Relaxed surfaces of MgS (F-43m)

Miller indices refer to the conventional cell with roughly a = 5.7 Å. A slab's termination, or an adsorbate's site, needn't be the most stable one. Unless it was free, the lattice is the bulk crystal's, which may come from another functional.

A (110) slab with S4 beyond the crystal's formula (Mg12S16), relaxed in r2SCAN+rVV10:
28
Lattice="5.6469 0 0 0 7.9859 0 0 0 28.2952" pbc="T T F"
S 1.249 5.354 7.268
S 0.533 3.605 7.944
S 4.251 0.003 8.997
Mg 2.878 6.009 9.005
S 4.414 3.944 9.249
Mg 2.942 1.942 9.351
Mg 5.631 7.852 11.001
S 1.536 5.909 11.089
S 1.458 1.859 11.237
Mg 0.175 3.918 11.263
Mg 2.903 5.91 13.111
S 4.355 7.866 13.124
Mg 2.924 1.849 13.206
S 4.295 3.885 13.159
Mg 0.093 3.846 15.13
S 1.476 5.875 15.105
Mg 0.086 7.897 15.147
S 1.527 1.876 15.204
Mg 2.995 5.912 17.01
S 4.277 3.853 17.091
S 4.36 7.902 17.177
Mg 2.809 1.856 17.319
Mg 0.121 3.936 18.969
S 1.59 5.94 19.03
Mg 0.048 0.015 19.271
S 1.423 1.992 19.317
S 3.347 5.61 20.35
S 4.064 7.365 21.01
